Relaxed structures: MgAuSb

Films of MgAuSb with (110) faces were cut to different thicknesses. Each has the bulk's composition, and bare surfaces. Indices refer to the conventional cell of the ordered crystal (F-43m). The in-plane lattice was held at the bulk's, and all atoms relaxed.

MgAuSb (F-43m), relaxed in r2SCAN:
{"group": "F-43m", "cell": {"a": 6.479}, "sites": [["Au", "4c", 0.25, 0.25, 0.25], ["Mg", "4a", 0, 0, 0], ["Sb", "4b", 0, 0, 0.5]]}

MgAuSb (F-43m), relaxed in r2SCAN+D3(BJ):
{"group": "F-43m", "cell": {"a": 6.437}, "sites": [["Au", "4c", 0.25, 0.25, 0.25], ["Mg", "4a", 0, 0, 0], ["Sb", "4b", 0, 0, 0.5]]}

The (110) surface of MgAuSb (F-43m), 6.8 Å film, relaxed in r2SCAN:
9
Lattice="6.4793 0 0 0 4.5816 0 0 0 17.5644" pbc="T T F"
Sb 6.47 2.291 6.251
Au 4.942 0 6.667
Mg 3.358 2.291 6.734
Sb 3.085 0 8.782
Mg 6.477 0 8.782
Au 1.395 2.291 8.782
Mg 3.358 2.291 10.831
Au 4.942 0 10.898
Sb 6.47 2.291 11.313

The (110) surface of MgAuSb (F-43m), 6.8 Å film, relaxed in PBEsol:
9
Lattice="6.455 0 0 0 4.5644 0 0 0 17.5644" pbc="T T F"
Sb 6.451 2.282 6.275
Au 4.923 0 6.665
Mg 3.325 2.282 6.705
Sb 3.089 0 8.782
Mg 6.454 0 8.782
Au 1.402 2.282 8.782
Au 4.923 0 10.899
Mg 3.325 2.282 10.859
Sb 6.451 2.282 11.289

The (110) surface of MgAuSb (F-43m), 6.8 Å film, relaxed in r2SCAN+D3(BJ):
9
Lattice="6.4375 0 0 0 4.552 0 0 0 17.5644" pbc="T T F"
Sb 0.013 2.276 6.253
Au 4.909 0 6.662
Mg 3.308 2.276 6.706
Sb 3.079 0 8.782
Mg 6.429 0 8.782
Au 1.391 2.276 8.782
Au 4.909 0 10.902
Mg 3.308 2.276 10.858
Sb 0.013 2.276 11.311

The (110) surface of MgAuSb (F-43m), 9.1 Å film, relaxed in r2SCAN:
12
Lattice="6.4793 0 0 0 4.5816 0 0 0 19.8466" pbc="T T F"
Sb 0.033 2.291 6.329
Au 4.968 0 6.645
Mg 3.379 2.291 6.7
Sb 3.116 0 8.734
Mg 6.45 0 8.806
Au 1.491 2.291 8.821
Au 4.731 0 11.026
Mg 3.211 2.291 11.041
Sb 6.356 2.291 11.112
Mg 0.14 0 13.146
Au 1.728 2.291 13.202
Sb 3.273 0 13.518

The (110) surface of MgAuSb (F-43m), 9.1 Å film, relaxed in PBEsol:
12
Lattice="6.455 0 0 0 4.5644 0 0 0 19.8466" pbc="T T F"
Sb 0.037 2.282 6.369
Au 4.942 0 6.642
Mg 3.334 2.282 6.65
Sb 3.122 0 8.736
Mg 6.429 0 8.81
Au 1.502 2.282 8.824
Au 4.729 0 11.022
Mg 3.202 2.282 11.036
Sb 6.349 2.282 11.111
Mg 0.106 0 13.197
Au 1.714 2.282 13.205
Sb 3.264 0 13.478

The (110) surface of MgAuSb (F-43m), 9.1 Å film, relaxed in r2SCAN+D3(BJ):
12
Lattice="6.4375 0 0 0 4.552 0 0 0 19.8466" pbc="T T F"
Sb 0.055 2.276 6.34
Au 4.93 0 6.64
Mg 3.318 2.276 6.664
Sb 3.111 0 8.732
Mg 6.409 0 8.804
Au 1.49 2.276 8.833
Au 4.708 0 11.014
Mg 3.19 2.276 11.043
Sb 6.33 2.276 11.114
Mg 0.099 0 13.182
Au 1.711 2.276 13.207
Sb 3.274 0 13.507

The (110) surface of MgAuSb (F-43m), 11.4 Å film, relaxed in r2SCAN:
15
Lattice="6.4793 0 0 0 4.5816 0 0 0 22.1288" pbc="T T F"
Sb 0.072 2.291 6.283
Au 4.985 0 6.633
Mg 3.385 2.291 6.659
Sb 3.158 0 8.746
Mg 6.472 0 8.788
Au 1.503 2.291 8.77
Au 4.782 0 11.064
Mg 3.134 2.291 11.064
Sb 6.39 2.291 11.064
Mg 6.472 0 13.34
Sb 3.158 0 13.382
Au 1.503 2.291 13.359
Au 4.985 0 15.496
Mg 3.385 2.291 15.47
Sb 0.072 2.291 15.846

The (110) surface of MgAuSb (F-43m), 11.4 Å film, relaxed in PBEsol:
15
Lattice="6.455 0 0 0 4.5644 0 0 0 22.1288" pbc="T T F"
Sb 0.071 2.282 6.325
Au 4.96 0 6.641
Mg 3.348 2.282 6.63
Sb 3.156 0 8.756
Mg 6.449 0 8.8
Au 1.509 2.282 8.779
Au 4.769 0 11.064
Mg 3.127 2.282 11.064
Sb 6.371 2.282 11.064
Mg 6.449 0 13.329
Au 1.509 2.282 13.349
Sb 3.156 0 13.373
Au 4.96 0 15.488
Mg 3.348 2.282 15.499
Sb 0.071 2.282 15.803

The (110) surface of MgAuSb (F-43m), 11.4 Å film, relaxed in r2SCAN+D3(BJ):
15
Lattice="6.4375 0 0 0 4.552 0 0 0 22.1288" pbc="T T F"
Sb 0.091 2.276 6.298
Au 4.949 0 6.636
Mg 3.331 2.276 6.639
Sb 3.148 0 8.752
Mg 6.425 0 8.795
Au 1.498 2.276 8.786
Au 4.752 0 11.064
Mg 3.119 2.276 11.064
Sb 6.354 2.276 11.064
Mg 6.425 0 13.334
Au 1.498 2.276 13.343
Sb 3.148 0 13.377
Au 4.949 0 15.493
Mg 3.331 2.276 15.49
Sb 0.091 2.276 15.831

The (110) surface of MgAuSb (F-43m), 13.7 Å film, relaxed in r2SCAN:
18
Lattice="6.4793 0 0 0 4.5816 0 0 0 24.411" pbc="T T F"
Sb 0.084 2.291 6.313
Au 5.004 0 6.638
Mg 3.407 2.291 6.68
Sb 3.164 0 8.733
Mg 0.014 0 8.789
Au 1.52 2.291 8.806
Au 4.79 0 11.031
Mg 3.159 2.291 11.056
Sb 6.395 2.291 11.094
Sb 3.156 0 13.317
Mg 6.399 0 13.355
Au 1.55 2.291 13.38
Au 4.759 0 15.605
Mg 3.254 2.291 15.622
Sb 6.403 2.291 15.678
Mg 0.167 0 17.731
Au 1.765 2.291 17.773
Sb 3.324 0 18.098

The (110) surface of MgAuSb (F-43m), 13.7 Å film, relaxed in PBEsol:
18
Lattice="6.455 0 0 0 4.5644 0 0 0 24.411" pbc="T T F"
Sb 0.083 2.282 6.356
Au 4.968 0 6.637
Mg 3.347 2.282 6.621
Sb 3.168 0 8.744
Mg 0.012 0 8.793
Au 1.528 2.282 8.813
Au 4.784 0 11.033
Mg 3.158 2.282 11.056
Sb 6.385 2.282 11.099
Sb 3.158 0 13.312
Mg 6.386 0 13.355
Au 1.557 2.282 13.378
Au 4.755 0 15.598
Mg 3.24 2.282 15.618
Sb 6.396 2.282 15.667
Mg 0.119 0 17.79
Au 1.74 2.282 17.774
Sb 3.311 0 18.055

The (110) surface of MgAuSb (F-43m), 13.7 Å film, relaxed in r2SCAN+D3(BJ):
18
Lattice="6.4375 0 0 0 4.552 0 0 0 24.411" pbc="T T F"
Sb 0.102 2.276 6.334
Au 4.963 0 6.644
Mg 3.343 2.276 6.658
Sb 3.155 0 8.743
Mg 0.009 0 8.797
Au 1.515 2.276 8.829
Au 4.763 0 11.034
Mg 3.145 2.276 11.063
Sb 6.363 2.276 11.101
Sb 3.144 0 13.31
Mg 6.364 0 13.348
Au 1.545 2.276 13.377
Au 4.734 0 15.582
Mg 3.228 2.276 15.614
Sb 6.374 2.276 15.668
Mg 0.125 0 17.753
Au 1.745 2.276 17.767
Sb 3.321 0 18.077
